Relaxed crystal structures

SrFeAsO (P4/nmm), relaxed in r2SCAN:
{"group": "P4/nmm", "origin": 2, "cell": {"a": 3.6, "c": 12.771}, "sites": [["Sr", "2c", 0.25, 0.25, 0.3961], ["Fe", "2a", 0.75, 0.25, 0], ["As", "2c", 0.25, 0.25, 0.1224], ["O", "2c", 0.25, 0.25, 0.589]]}

SrFeAsO (P4/nmm), relaxed in r2SCAN:
{"group": "P4/nmm", "origin": 2, "cell": {"a": 4.112, "c": 9.538}, "sites": [["Sr", "2c", 0.25, 0.25, 0.1226], ["Fe", "2b", 0.75, 0.25, 0.5], ["As", "2c", 0.25, 0.25, 0.6353], ["O", "2a", 0.75, 0.25, 0]]}

SrFeAsO (P21/m), relaxed in r2SCAN:
{"group": "P2_1/m", "cell": {"a": 3.98, "b": 3.932, "c": 27.085, "beta": 89.37}, "sites": [["As", "2e", 0.7987, 0.25, 0.0018], ["Sr", "2e", 0.2789, 0.25, 0.0923], ["As", "2e", 0.7747, 0.75, 0.1517], ["Fe", "2e", 0.7722, 0.25, 0.2051], ["Fe", "2e", 0.2707, 0.75, 0.2044], ["As", "2e", 0.268, 0.25, 0.2575], ["Sr", "2e", 0.7633, 0.75, 0.3198], ["O", "2e", 0.7589, 0.25, 0.3795], ["O", "2e", 0.259, 0.75, 0.3787], ["Fe", "2e", 0.2581, 0.25, 0.391], ["Sr", "2e", 0.7537, 0.75, 0.449], ["O", "2e", 0.253, 0.25, 0.4606]]}

Sr2Fe2AsO3 (P4/nmm), relaxed in r2SCAN:
{"group": "P4/nmm", "origin": 2, "cell": {"a": 3.921, "c": 16.115}, "sites": [["Fe", "2a", 0.75, 0.25, 0], ["As", "2c", 0.25, 0.25, 0.0897], ["Sr", "2c", 0.75, 0.75, 0.1952], ["O", "4f", 0.75, 0.25, 0.2955], ["Fe", "2c", 0.25, 0.25, 0.316], ["Sr", "2c", 0.75, 0.75, 0.4142], ["O", "2c", 0.25, 0.25, 0.4335]]}

SrFeAsO (P21/m), relaxed in r2SCAN:
{"group": "P2_1/m", "cell": {"a": 4.035, "b": 3.976, "c": 17.924, "beta": 88.93}, "sites": [["As", "2e", 0.8019, 0.25, 0.002], ["Sr", "2e", 0.2841, 0.25, 0.1405], ["Fe", "2e", 0.7757, 0.75, 0.2372], ["O", "2e", 0.7755, 0.25, 0.2363], ["O", "2e", 0.2755, 0.75, 0.2356], ["Sr", "2e", 0.2679, 0.25, 0.3319], ["As", "2e", 0.7624, 0.75, 0.422], ["Fe", "2e", 0.7424, 0.25, 0.5006]]}

SrFeAsO (Cmc21), relaxed in r2SCAN:
{"group": "Cmc2_1", "cell": {"a": 4.005, "b": 13.332, "c": 6.146}, "sites": [["Fe", "4a", 0, 0.0649, 0.25], ["O", "4a", 0, 0.0482, 0.9381], ["As", "4a", 0, 0.6588, 0.3321], ["Sr", "4a", 0, 0.6485, 0.8333]]}

SrFeAsO (Imm2), relaxed in r2SCAN:
{"group": "Imm2", "cell": {"a": 54.142, "b": 3.937, "c": 3.974}, "sites": [["As", "2a", 0, 0, 0.52], ["As", "2b", 0, 0.5, 0.9255], ["Sr", "4c", 0.0459, 0, 0.0092], ["As", "4c", 0.4243, 0, 0.0092], ["Fe", "4c", 0.1024, 0, 0.5106], ["Fe", "4c", 0.3978, 0, 0.5091], ["As", "4c", 0.1287, 0, 0.0103], ["Sr", "4c", 0.3401, 0, 0.0102], ["O", "4c", 0.1897, 0, 0.5102], ["O", "4c", 0.3106, 0, 0.5103], ["Fe", "4c", 0.1955, 0, 0.0103], ["Sr", "4c", 0.2755, 0, 0.0103], ["O", "4c", 0.2303, 0, 0.0103]]}

SrFeAsO (Pm), relaxed in r2SCAN:
{"group": "Pm", "cell": {"a": 3.972, "b": 3.927, "c": 27.38, "beta": 89.31}, "sites": [["As", "1a", 0.548, 0, 0.001], ["As", "1b", 0.9493, 0.5, 0.9988], ["Sr", "1a", 0.0398, 0, 0.094], ["O", "1a", 0.5349, 0, 0.1512], ["O", "1b", 0.0352, 0.5, 0.1519], ["Fe", "1b", 0.5341, 0.5, 0.165], ["Sr", "1a", 0.0293, 0, 0.2219], ["O", "1b", 0.5286, 0.5, 0.2335], ["O", "1a", 0.0221, 0, 0.3111], ["Sr", "1b", 0.521, 0.5, 0.3231], ["Fe", "1a", 0.0163, 0, 0.3802], ["O", "1a", 0.5153, 0, 0.3914], ["O", "1b", 0.0153, 0.5, 0.3922], ["Sr", "1b", 0.5104, 0.5, 0.4509], ["As", "1a", 0.0054, 0, 0.512], ["Fe", "1a", 0.5015, 0, 0.5639], ["Fe", "1b", 0.9997, 0.5, 0.5646], ["As", "1b", 0.4955, 0.5, 0.6162], ["Sr", "1a", 0.9903, 0, 0.6803], ["As", "1b", 0.4848, 0.5, 0.7452], ["Fe", "1a", 0.4806, 0, 0.7973], ["Fe", "1b", 0.9806, 0.5, 0.7966], ["As", "1a", 0.9762, 0, 0.8496], ["Sr", "1b", 0.4717, 0.5, 0.9076]]}

SrFeAsO (P21/m), relaxed in r2SCAN:
{"group": "P2_1/m", "cell": {"a": 5.562, "b": 5.644, "c": 27.043, "beta": 90.51}, "sites": [["As", "4f", 0.2256, 0.0312, 0.0009], ["Sr", "2e", -0.0187, 0.25, 0.0942], ["Sr", "2e", 0.4842, 0.75, 0.0903], ["As", "2e", 0.4847, 0.25, 0.1515], ["As", "2e", -0.0149, 0.75, 0.1516], ["Fe", "4f", 0.2377, -0.0003, 0.2047], ["Fe", "4f", 0.7367, -0.0003, 0.2047], ["As", "2e", -0.0106, 0.25, 0.2573], ["As", "2e", 0.4895, 0.75, 0.2575], ["Sr", "2e", 0.4922, 0.25, 0.3198], ["Sr", "2e", -0.0078, 0.75, 0.3198], ["O", "4f", 0.2447, 0, 0.3791], ["O", "4f", 0.7448, 0, 0.3791], ["Fe", "2e", -0.0047, 0.25, 0.3909], ["Fe", "2e", 0.4953, 0.75, 0.3909], ["Sr", "2e", 0.4978, 0.25, 0.4489], ["Sr", "2e", -0.0022, 0.75, 0.4489], ["O", "2e", -0.0017, 0.25, 0.4606], ["O", "2e", 0.4983, 0.75, 0.4606]]}

SrFeAsO (I-4m2), relaxed in r2SCAN:
{"group": "I-4m2", "cell": {"a": 4.036, "c": 17.627}, "sites": [["Fe", "2a", 0, 0, 0], ["Fe", "2c", 0, 0.5, 0.25], ["O", "4f", 0, 0.5, 0.0012], ["As", "4e", 0, 0, 0.1803], ["Sr", "4e", 0, 0, 0.404]]}

Sr2Fe3As2O2 (I4/mmm), relaxed in r2SCAN:
{"group": "I4/mmm", "cell": {"a": 3.996, "c": 19.106}, "sites": [["Fe", "2a", 0, 0, 0], ["Fe", "4d", 0, 0.5, 0.25], ["O", "4c", 0, 0.5, 0], ["As", "4e", 0, 0, 0.1764], ["Sr", "4e", 0, 0, 0.4103]]}

SrFeAsO (P21/m), relaxed in r2SCAN:
{"group": "P2_1/m", "cell": {"a": 7.246, "b": 3.63, "c": 31.113, "beta": 93.79}, "sites": [["Sr", "2e", 0.0872, 0.25, 0.3741], ["Sr", "2e", 0.1359, 0.25, 0.5416], ["Sr", "2e", 0.2026, 0.25, 0.713], ["Sr", "2e", 0.593, 0.25, 0.3764], ["Sr", "2e", 0.6377, 0.25, 0.5419], ["Sr", "2e", 0.6642, 0.25, 0.7081], ["Fe", "2e", 0.2335, 0.25, 0.1276], ["Fe", "2e", 0.2859, 0.25, 0.9312], ["Fe", "2e", 0.582, 0.25, 0.0191], ["Fe", "2e", 0.6583, 0.25, 0.9422], ["Fe", "2e", 0.8621, 0.25, 0.1217], ["Fe", "2e", 0.9974, 0.25, 0.8274], ["As", "2e", 0.0978, 0.25, 0.226], ["As", "2e", 0.2184, 0.25, 0.0077], ["As", "2e", 0.5318, 0.25, 0.0994], ["As", "2e", 0.6596, 0.25, 0.8233], ["As", "2e", 0.7763, 0.25, 0.1948], ["As", "2e", 0.9579, 0.25, 0.9106], ["O", "2e", 0.0575, 0.25, 0.2907], ["O", "2e", 0.1122, 0.25, 0.4579], ["O", "2e", 0.1577, 0.25, 0.6259], ["O", "2e", 0.5657, 0.25, 0.2989], ["O", "2e", 0.6143, 0.25, 0.4595], ["O", "2e", 0.6638, 0.25, 0.6262]]}
